Relaxed crystal structures

CuZnGaS3 (I-42d), relaxed in r2SCAN+rVV10:
{"group": "I-42d", "cell": {"a": 5.323, "c": 31.658}, "sites": [["Zn", "4a", 0, 0, 0], ["Zn", "4b", 0, 0, 0.5], ["Cu", "8c", 0, 0, 0.1665], ["Ga", "8c", 0, 0, 0.3342], ["S", "8d", 0.2467, 0.25, 0.125], ["S", "16e", 0.7498, 0.2479, 0.0429]]}
